Relaxed crystal structures

La4Cu3Sb8 (I-42m), relaxed in r2SCAN+rVV10:
{"group": "I-42m", "cell": {"a": 6.253, "c": 20.037}, "sites": [["La", "8i", 0.2491, 0.2491, 0.1205], ["Cu", "2a", 0, 0, 0], ["Cu", "4c", 0, 0.5, 0], ["Sb", "4d", 0, 0.5, 0.25], ["Sb", "4e", 0, 0, 0.2499], ["Sb", "8i", 0.2469, 0.2469, 0.4318]]}

La2NiSb2 (P63/mmc), relaxed in r2SCAN+rVV10:
{"group": "P6_3/mmc", "cell": {"a": 4.477, "c": 16.012}, "sites": [["La", "4f", "1/3", "2/3", 0.6211], ["Ni", "2b", 0, 0, 0.25], ["Sb", "2a", 0, 0, 0], ["Sb", "2c", "1/3", "2/3", 0.25]]}

La2NiSb2 (P63/mmc), relaxed in PBEsol:
{"group": "P6_3/mmc", "cell": {"a": 4.442, "c": 15.806}, "sites": [["La", "4f", "1/3", "2/3", 0.6212], ["Ni", "2b", 0, 0, 0.25], ["Sb", "2a", 0, 0, 0], ["Sb", "2c", "1/3", "2/3", 0.25]]}

LiZrSb (P4/nmm), relaxed in r2SCAN+rVV10:
{"group": "P4/nmm", "origin": 2, "cell": {"a": 3.923, "c": 7.825}, "sites": [["Li", "2a", 0.75, 0.25, 0], ["Zr", "2c", 0.25, 0.25, 0.3816], ["Sb", "2c", 0.25, 0.25, 0.758]]}

Li3Ba2MgSb4 (P-4m2), relaxed in r2SCAN+rVV10:
{"group": "P-4m2", "cell": {"a": 4.774, "c": 11.714}, "sites": [["Li", "1a", 0, 0, 0], ["Li", "2g", 0, 0.5, 0.3717], ["Ba", "2g", 0, 0.5, 0.7413], ["Mg", "1b", 0.5, 0.5, 0], ["Sb", "1c", 0.5, 0.5, 0.5], ["Sb", "1d", 0, 0, 0.5], ["Sb", "2g", 0, 0.5, 0.1384]]}

Ho2CuSb4 (P-4m2), relaxed in r2SCAN+rVV10:
{"group": "P-4m2", "cell": {"a": 4.289, "c": 9.333}, "sites": [["Ho", "2g", 0, 0.5, 0.2366], ["Cu", "1a", 0, 0, 0], ["Sb", "1c", 0.5, 0.5, 0.5], ["Sb", "1d", 0, 0, 0.5], ["Sb", "2g", 0, 0.5, 0.8573]]}
